Relaxed structures from a DFT study of bis(1-dimethylamino-2-propoxo)copper adsorbed on hydroxylated α-Al2O3(0001), with 15.3 bridging OH per nm²

They can include metastable forms and reference structures, such as a clean host or a free molecule. Learned potentials proposed many of the starting structures, and made any amorphous part.

The free adsorbate (C10CuH24N2O2, net moment 1 μB), relaxed in r2SCAN+rVV10:
39
C10CuH24N2O2
Cu 0.003 -0.006 0.003
O 1.558 0.98 0.313
C 1.645 1.48 1.607
C 2.515 2.727 1.649
C 0.237 1.796 2.116
N -0.657 0.657 1.822
C -0.467 -0.45 2.767
C -2.068 1.048 1.796
H 2.1 0.735 2.292
H 2.092 3.495 0.997
H 2.602 3.128 2.662
H 3.515 2.488 1.285
H -0.14 2.653 1.551
H 0.211 2.042 3.188
H -0.761 -0.149 3.781
H 0.579 -0.752 2.777
H -1.077 -1.291 2.44
H -2.205 1.857 1.08
H -2.659 0.193 1.473
H -2.398 1.386 2.788
O -1.504 -1.075 -0.26
C -1.402 -1.907 -1.369
C -2.78 -2.26 -1.91
C -0.572 -1.205 -2.445
N 0.647 -0.64 -1.831
C 1.221 0.447 -2.629
C 1.667 -1.666 -1.587
H -0.895 -2.859 -1.108
H -3.361 -2.76 -1.134
H -2.719 -2.922 -2.778
H -3.31 -1.348 -2.195
H -0.312 -1.864 -3.287
H -1.158 -0.364 -2.827
H 2.047 0.885 -2.073
H 1.569 0.075 -3.601
H 0.463 1.213 -2.79
H 2.495 -1.209 -1.047
H 1.247 -2.469 -0.983
H 2.029 -2.086 -2.535

A slab (Al49C10CuH45N2O86, net moment 1 μB), relaxed in r2SCAN+rVV10 with the first 35 atoms held:
193
Lattice="12.5758 0 0 -6.2879 10.891 0 0 0 31" pbc="T T F"
Al 0.001 0 5
Al 8.085 1.556 5
Al 3.594 3.112 5
Al -0.897 4.668 5
Al 7.187 6.224 5
Al 2.696 7.78 5
Al -1.796 9.335 5
O 11.002 0.59 5.137
O 1.299 1.069 5.137
O 3.871 1.453 5.137
O 6.511 2.146 5.137
O 9.383 2.625 5.137
O -0.621 3.009 5.137
O 2.019 3.702 5.137
O 4.892 4.181 5.137
O 7.464 4.565 5.137
O -2.472 5.258 5.137
O 0.401 5.737 5.137
O 2.972 6.121 5.137
O 5.612 6.814 5.137
O -4.091 7.293 5.137
O -1.519 7.677 5.137
O 1.121 8.369 5.137
O 3.994 8.848 5.137
O 6.565 9.233 5.137
O -3.37 9.925 5.137
O -0.498 10.404 5.137
O 2.074 10.789 5.137
Al 5.391 1.038 6.002
Al 0.899 2.594 6.002
Al 8.984 4.149 6.002
Al 4.492 5.705 6.002
Al 0.001 7.261 6.002
Al -4.49 8.817 6.002
Al 3.594 10.373 6.002
Al 2.696 0.519 6.281
Al 10.78 2.075 6.281
Al 6.288 3.632 6.282
Al 1.797 5.188 6.281
Al -2.693 6.742 6.28
Al 5.391 8.297 6.28
Al 0.898 9.854 6.281
O 4.272 0.067 7.283
O 6.786 0.56 7.28
O 9.596 0.931 7.282
O -0.216 1.619 7.278
O 2.298 2.113 7.282
O 5.101 2.488 7.282
O 7.869 3.177 7.279
O 10.387 3.668 7.279
O 0.614 4.042 7.28
O 3.377 4.737 7.278
O 5.893 5.227 7.276
O 8.705 5.599 7.278
O -1.113 6.289 7.28
O 1.4 6.785 7.278
O 4.21 7.16 7.277
O 6.974 7.842 7.281
O -3.091 8.338 7.278
O -0.284 8.714 7.28
O 2.477 9.403 7.282
O 4.992 9.894 7.279
O -4.775 10.266 7.278
Al -1.796 9.336 8.149
Al -6.287 10.89 8.143
Al 8.08 1.558 8.152
Al 3.591 3.119 8.159
Al -0.893 4.667 8.156
Al 7.194 6.217 8.152
Al 2.697 7.78 8.153
Al 5.383 1.046 8.613
Al 0.904 2.592 8.609
Al 8.99 4.146 8.611
Al 4.493 5.708 8.609
Al 0 7.26 8.611
Al -4.49 8.807 8.608
Al 3.584 10.378 8.612
O 8.347 0.125 9.47
O 11.19 0.472 9.472
O 1.1 0.953 9.466
O 3.864 1.667 9.483
O 6.692 2.042 9.47
O 9.204 2.512 9.454
O -0.61 3.204 9.481
O 2.211 3.596 9.46
O 4.709 4.076 9.456
O 7.473 4.795 9.456
O -2.271 5.128 9.467
O 0.22 5.628 9.458
O 2.977 6.361 9.455
O 5.805 6.701 9.462
O 8.311 7.182 9.47
O -1.521 7.895 9.465
O 1.3 8.267 9.469
O 3.802 8.749 9.466
O 6.564 9.442 9.46
O -3.197 9.806 9.47
O -0.699 10.304 9.471
Al 2.682 0.515 10.395
Al 10.773 2.055 10.403
Al 6.296 3.659 10.387
Al 1.821 5.214 10.377
Al -2.673 6.712 10.387
Al 5.385 8.28 10.37
Al 0.88 9.864 10.376
Al 8.092 1.597 10.722
Al 3.609 3.117 10.738
Al -0.875 4.649 10.733
Al 7.184 6.248 10.729
Al 2.668 7.826 10.734
Al -1.844 9.329 10.718
Al 6.265 10.862 10.706
O 6.87 0.521 11.609
O 9.61 1.103 11.571
H 0.452 1.945 11.593
O 2.373 2.048 11.56
O 5.144 2.779 11.629
O 7.679 3.119 11.605
O -2.021 3.531 11.589
H 8.427 3.739 11.638
O 0.68 4.31 11.613
O 3.198 4.662 11.6
O 6.031 5.146 11.581
H 3.972 5.25 11.632
O 8.722 5.75 11.567
O -1.294 6.183 11.621
O 1.54 6.698 11.591
H -0.525 6.778 11.641
O 4.211 7.332 11.559
O 6.772 7.775 11.627
O -2.939 8.187 11.616
H 7.525 8.392 11.634
O -0.286 8.911 11.566
O 2.252 9.367 11.622
O 5.119 9.762 11.583
H 2.991 10.002 11.619
O -4.774 10.445 11.591
O -2.266 10.84 11.64
H 4.84 0.453 11.674
O -0.393 1.48 11.691
H 1.107 3.452 11.725
H 5.58 1.956 11.87
H 6.282 4.764 12.425
H 1.837 6.318 12.421
H -2.53 7.91 12.439
H 5.518 9.454 12.397
H 7.225 0.268 12.466
H 9.84 1.268 12.511
H 2.358 1.798 12.512
H -1.865 3.26 12.496
H 8.882 6.003 12.476
H 4.404 7.516 12.477
H -0.098 9.108 12.482
H -4.594 10.756 12.486
H -0.35 4.667 13.49
H 6.562 9.123 13.72
H 3.948 2.83 13.782
H 2.094 10.575 13.81
H 1.74 3.968 13.918
O 1.649 1.333 14.026
H 4.276 9.761 13.994
Cu -0.232 1.444 14.135
O 10.463 1.508 14.132
H 7.919 1.269 14.498
C -0.651 4.491 14.518
H -1.717 4.258 14.564
C 8.434 0.326 14.695
H 4.196 1.316 14.66
C 3.747 2.31 14.721
C 6.703 9.363 14.771
C 1.564 3.541 14.91
H -4.836 9.674 14.898
C 9.895 0.601 15.031
C 2.253 2.18 14.972
C 4.398 10.18 14.996
N 0.105 3.363 15.074
H -0.464 5.404 15.104
N 5.83 10.454 15.212
H 6.517 8.451 15.357
H 4.231 2.862 15.531
H 1.639 10.705 15.517
H 1.952 4.24 15.666
H 4.025 9.449 15.732
H 2.119 1.763 15.99
H 9.929 1.009 16.061
C -0.251 3.226 16.489
H -1.305 2.955 16.568
C 6.096 10.677 16.637
H 0.844 0.096 16.767
H 11.725 0.556 17.031
H 0.358 2.46 16.963
H -0.089 4.176 17.017
H 5.931 9.751 17.206

A slab (Al49C10CuH45N2O86, net moment 1 μB), relaxed in r2SCAN+rVV10 with the first 35 atoms held:
193
Lattice="12.5758 0 0 -6.2879 10.891 0 0 0 31" pbc="T T F"
Al 0.001 0 5
Al 8.085 1.556 5
Al 3.594 3.112 5
Al -0.897 4.668 5
Al 7.187 6.224 5
Al 2.696 7.78 5
Al -1.796 9.335 5
O 11.002 0.59 5.137
O 1.299 1.069 5.137
O 3.871 1.453 5.137
O 6.511 2.146 5.137
O 9.383 2.625 5.137
O -0.621 3.009 5.137
O 2.019 3.702 5.137
O 4.892 4.181 5.137
O 7.464 4.565 5.137
O -2.472 5.258 5.137
O 0.401 5.737 5.137
O 2.972 6.121 5.137
O 5.612 6.814 5.137
O -4.091 7.293 5.137
O -1.519 7.677 5.137
O 1.121 8.369 5.137
O 3.994 8.848 5.137
O 6.565 9.233 5.137
O -3.37 9.925 5.137
O -0.498 10.404 5.137
O 2.074 10.789 5.137
Al 5.391 1.038 6.002
Al 0.899 2.594 6.002
Al 8.984 4.149 6.002
Al 4.492 5.705 6.002
Al 0.001 7.261 6.002
Al -4.49 8.817 6.002
Al 3.594 10.373 6.002
Al 2.695 0.52 6.282
Al 10.781 2.074 6.28
Al 6.287 3.632 6.282
Al 1.799 5.186 6.28
Al -2.694 6.742 6.28
Al 5.391 8.299 6.282
Al 0.899 9.853 6.28
O 4.273 0.064 7.28
O 6.786 0.558 7.28
O 9.593 0.932 7.281
O -0.217 1.62 7.278
O 2.301 2.113 7.28
O 5.103 2.487 7.283
O 7.868 3.178 7.28
O 10.383 3.669 7.276
O 0.618 4.043 7.276
O 3.378 4.736 7.278
O 5.892 5.229 7.278
O 8.703 5.601 7.279
O -1.111 6.285 7.278
O 1.4 6.783 7.278
O 4.209 7.158 7.28
O 6.971 7.844 7.282
O -3.092 8.338 7.279
O -0.283 8.713 7.277
O 2.476 9.402 7.284
O 4.99 9.894 7.278
O -4.774 10.265 7.28
Al 8.08 1.557 8.148
Al -0.89 4.66 8.148
Al -1.795 9.334 8.144
Al 3.593 3.117 8.161
Al 7.189 6.223 8.154
Al 2.697 7.778 8.153
Al 6.287 10.889 8.151
Al 5.383 1.04 8.609
Al 0.906 2.589 8.613
Al 8.984 4.15 8.606
Al 4.491 5.709 8.614
Al 0.003 7.253 8.608
Al -4.495 8.819 8.613
Al 3.583 10.375 8.614
O -1.52 7.886 9.449
O 8.346 0.124 9.477
O 11.179 0.473 9.469
O 1.107 0.954 9.454
O 3.872 1.652 9.485
O 6.694 2.044 9.466
O 9.203 2.518 9.46
O -0.615 3.228 9.46
O 2.215 3.585 9.461
O 4.705 4.078 9.459
O 7.469 4.798 9.456
O -2.278 5.136 9.462
O 0.224 5.625 9.466
O 2.974 6.349 9.465
O 5.799 6.707 9.473
O 8.302 7.189 9.469
O 1.297 8.256 9.468
O 3.801 8.747 9.466
O 6.561 9.451 9.465
O -3.187 9.809 9.482
O -0.702 10.299 9.469
Al 2.678 0.51 10.41
Al 10.786 2.069 10.379
Al 6.296 3.666 10.379
Al 1.819 5.174 10.386
Al -2.688 6.721 10.37
Al 5.383 8.299 10.386
Al 0.877 9.844 10.391
Al 12.565 0.015 10.722
Al 8.074 1.585 10.712
Al 3.6 3.102 10.744
Al -0.903 4.68 10.718
Al 7.175 6.258 10.736
Al 2.663 7.811 10.726
Al -1.823 9.307 10.706
O 8.721 5.747 11.549
O 6.84 0.511 11.58
O 9.594 1.096 11.578
O -0.421 1.547 11.609
O 2.456 1.987 11.572
H 0.332 2.163 11.62
O 5.163 2.756 11.605
O 7.684 3.108 11.612
O -2.032 3.55 11.612
H 8.439 3.72 11.632
O 0.634 4.203 11.571
O 3.187 4.639 11.625
O 6.034 5.14 11.59
O -1.307 6.2 11.627
O 1.555 6.66 11.61
O 4.206 7.343 11.577
O 6.774 7.784 11.639
O -2.925 8.183 11.605
H 7.507 8.425 11.634
O -0.285 8.901 11.577
O 2.251 9.349 11.612
O 5.142 9.784 11.615
H 2.999 9.968 11.64
O -4.77 10.447 11.588
H 4.92 0.366 11.677
H 5.576 1.892 11.715
H 3.949 5.243 11.653
H -0.551 6.813 11.651
O -2.222 10.802 11.715
H -1.612 3.248 12.422
H 6.315 4.763 12.426
H 1.954 6.385 12.439
H -2.435 7.873 12.371
H 5.555 9.48 12.427
H 7.01 0.177 12.467
H 9.742 1.395 12.475
H 2.463 1.779 12.517
H 0.797 4.484 12.471
H 8.934 5.931 12.462
H 4.364 7.619 12.479
H -0.214 9.192 12.505
H -4.601 10.799 12.487
H 4.67 2.94 13.605
H -3.839 7.668 13.698
H 12.161 0.411 13.869
H 2.077 10.755 13.873
O 2.245 0.657 13.989
H 6.546 1.687 14
H -5.254 9.213 14.119
O -0.586 10.072 14.082
Cu -2.327 10.786 14.075
H -2.269 7.488 14.54
C 4.419 2.869 14.661
C -3.325 7.747 14.654
C -0.011 0.734 14.831
H -0.01 1.826 14.825
H 3.339 2.964 14.775
H 1.827 9.271 14.774
C 1.7 10.353 14.818
C 1.408 0.222 15.022
C 6.277 1.308 14.99
C 0.232 10.69 15.036
N -3.444 9.121 15.141
C -4.841 9.587 15.061
N 4.837 1.567 15.198
H 4.913 3.685 15.211
H -3.786 7.039 15.36
H 11.911 0.39 15.637
H 2.314 10.75 15.63
H 6.876 1.851 15.738
H 7.137 9.176 15.89
H 1.77 0.601 15.997
H -0.029 10.334 16.053
H -1.878 8.952 16.52
C -2.948 9.166 16.517
C 4.528 1.542 16.63
H 3.451 1.636 16.772
H -3.117 10.15 16.946
H 4.875 0.617 17.083
H 5.02 2.384 17.138
H -3.462 8.42 17.142

A slab (Al49C10CuH45N2O86, net moment 1 μB), relaxed in r2SCAN+rVV10 with the first 35 atoms held:
193
Lattice="12.5758 0 0 -6.2879 10.891 0 0 0 31" pbc="T T F"
Al 0.001 0 5
Al 8.085 1.556 5
Al 3.594 3.112 5
Al -0.897 4.668 5
Al 7.187 6.224 5
Al 2.696 7.78 5
Al -1.796 9.335 5
O 11.002 0.59 5.137
O 1.299 1.069 5.137
O 3.871 1.453 5.137
O 6.511 2.146 5.137
O 9.383 2.625 5.137
O -0.621 3.009 5.137
O 2.019 3.702 5.137
O 4.892 4.181 5.137
O 7.464 4.565 5.137
O -2.472 5.258 5.137
O 0.401 5.737 5.137
O 2.972 6.121 5.137
O 5.612 6.814 5.137
O -4.091 7.293 5.137
O -1.519 7.677 5.137
O 1.121 8.369 5.137
O 3.994 8.848 5.137
O 6.565 9.233 5.137
O -3.37 9.925 5.137
O -0.498 10.404 5.137
O 2.074 10.789 5.137
Al 5.391 1.038 6.002
Al 0.899 2.594 6.002
Al 8.984 4.149 6.002
Al 4.492 5.705 6.002
Al 0.001 7.261 6.002
Al -4.49 8.817 6.002
Al 3.594 10.373 6.002
Al 2.695 0.52 6.281
Al 10.781 2.075 6.281
Al 6.289 3.63 6.28
Al 1.797 5.188 6.282
Al -2.694 6.742 6.281
Al 5.39 8.299 6.282
Al 0.9 9.853 6.281
O 4.276 0.068 7.278
O 6.791 0.558 7.277
O 9.602 0.932 7.279
O -0.217 1.624 7.28
O 2.298 2.117 7.278
O 5.109 2.49 7.278
O 7.871 3.175 7.282
O 10.383 3.672 7.28
O 0.614 4.046 7.279
O 3.378 4.733 7.279
O 5.892 5.226 7.279
O 8.699 5.6 7.279
O -1.118 6.291 7.283
O 1.397 6.782 7.277
O 4.209 7.155 7.281
O 6.969 7.845 7.279
O -3.095 8.338 7.28
O -0.287 8.712 7.28
O 2.48 9.4 7.279
O 4.996 9.892 7.281
O -4.778 10.267 7.28
Al 8.092 1.55 8.149
Al 7.188 6.224 8.145
Al 0.001 0.004 8.156
Al 3.595 3.112 8.151
Al -0.896 4.669 8.154
Al 2.692 7.777 8.155
Al -1.799 9.338 8.15
Al 5.39 1.037 8.607
Al 0.896 2.599 8.613
Al 8.988 4.144 8.61
Al 4.486 5.708 8.611
Al -0.007 7.267 8.615
Al -4.493 8.82 8.608
Al 3.599 10.366 8.614
O 8.368 0.118 9.464
O 11.196 0.468 9.469
O 1.11 0.966 9.459
O 3.875 1.688 9.457
O 6.702 2.026 9.465
O 9.205 2.515 9.47
O -0.621 3.237 9.467
O 2.203 3.597 9.469
O 4.708 4.076 9.462
O 7.467 4.776 9.463
O -2.297 5.148 9.473
O 0.207 5.636 9.466
O 2.967 6.34 9.461
O 5.801 6.695 9.474
O 8.284 7.182 9.466
O -1.535 7.906 9.47
O 1.308 8.257 9.463
O 3.808 8.736 9.463
O 6.571 9.433 9.484
O -3.188 9.833 9.459
O -0.679 10.299 9.461
Al 2.702 0.554 10.38
Al 10.798 2.064 10.386
Al 6.288 3.61 10.367
Al 1.79 5.192 10.389
Al -2.707 6.749 10.395
Al 5.378 8.281 10.404
Al 0.906 9.846 10.382
Al 8.075 1.566 10.721
Al 3.576 3.148 10.729
Al -0.93 4.704 10.727
Al 7.16 6.199 10.709
Al 2.692 7.796 10.735
Al -1.811 9.363 10.718
Al -6.28 10.882 10.733
O -0.277 8.87 11.548
O 4.089 0.001 11.614
O 6.944 0.441 11.61
H 4.847 0.609 11.634
O 9.614 1.097 11.576
O -0.406 1.529 11.62
O 2.437 2.032 11.586
H 0.357 2.133 11.643
O 5.12 2.646 11.557
O 7.672 3.095 11.628
O -2.037 3.55 11.618
H 8.436 3.699 11.632
O 0.611 4.231 11.579
O 3.176 4.671 11.628
O 6.027 5.085 11.591
H 3.909 5.312 11.623
O 8.701 5.787 11.592
O -1.347 6.232 11.62
O 1.536 6.68 11.596
O 4.229 7.327 11.571
H 7.641 8.167 11.591
O -3.038 8.293 11.555
O 2.27 9.321 11.629
O 5.152 9.76 11.588
O -4.728 10.547 11.624
H -0.609 6.864 11.651
O 6.791 7.71 11.693
H -4.311 9.684 11.735
H 3.026 9.932 11.651
H 7.34 0.132 12.429
H 2.718 1.662 12.425
H -1.615 3.266 12.433
H 6.447 4.762 12.388
H 9.77 1.386 12.474
H 5.295 2.868 12.471
H 0.777 4.511 12.478
H 8.889 6.102 12.482
H 1.89 6.439 12.454
H 4.452 7.482 12.514
H -3.043 8.074 12.514
H -0.091 9.047 12.469
H 5.319 9.484 12.492
H 0.347 0.081 13.492
H 7.568 4.552 13.695
H 3.054 5.83 13.824
H -1.644 9.518 13.769
H -3.84 10.385 13.912
H 5.27 5.09 14.003
O -3.748 7.743 14.064
O 5.062 7.723 14.153
Cu 6.941 7.747 14.153
H 2.534 7.378 14.548
H -1.206 7.966 14.525
H 5.284 10.468 14.545
C 6.333 10.769 14.515
C 7.721 4.798 14.742
C 3.09 6.455 14.721
C -1.726 8.914 14.676
H 8.746 5.154 14.852
C -3.981 9.961 14.91
C 5.386 5.513 15.004
C -3.195 8.653 14.979
H 0.168 0.798 15.106
C 4.54 6.788 15.05
N -5.423 9.689 15.076
N 6.809 5.85 15.199
H 7.586 3.879 15.332
H 2.614 5.906 15.539
H -1.245 9.455 15.496
H 5.057 4.766 15.744
H -3.638 10.693 15.658
H -3.262 8.246 16.008
H 4.563 7.192 16.083
C 6.804 9.531 16.489
C 7.089 6.087 16.619
H 5.768 9.198 16.567
H 8.111 6.451 16.727
H 6.399 6.822 17.025
H 7.456 8.8 16.962
H -5.665 10.488 17.02
H 6.984 5.154 17.192

The free adsorbate (C10CuH24N2O2, net moment 1 μB), relaxed in r2SCAN+rVV10:
39
C10CuH24N2O2
Cu 0 0 0.009
O 1.853 -0.201 0.09
C 2.536 0.998 0.258
C 3.942 0.906 -0.317
C 1.754 2.119 -0.428
N 0.326 2.017 -0.062
C 0.066 2.525 1.29
C -0.545 2.697 -1.023
H 2.633 1.252 1.333
H 3.89 0.67 -1.382
H 4.496 1.84 -0.186
H 4.49 0.107 0.181
H 1.819 1.964 -1.509
H 2.142 3.121 -0.193
H 0.269 3.603 1.345
H 0.701 2.009 2.008
H -0.978 2.335 1.535
H -0.36 2.3 -2.02
H -1.58 2.496 -0.755
H -0.354 3.778 -1.025
O -1.855 0.205 0.01
C -2.545 -0.98 0.239
C -3.929 -0.932 -0.392
C -1.74 -2.147 -0.335
N -0.327 -2.016 0.075
C 0.578 -2.765 -0.801
C -0.116 -2.423 1.469
H -2.682 -1.156 1.326
H -4.494 -0.1 0.026
H -4.488 -1.855 -0.215
H -3.838 -0.773 -1.469
H -2.138 -3.13 -0.041
H -1.765 -2.071 -1.425
H 1.603 -2.543 -0.511
H 0.386 -3.844 -0.73
H 0.43 -2.443 -1.831
H 0.918 -2.214 1.737
H -0.777 -1.855 2.123
H -0.324 -3.494 1.596
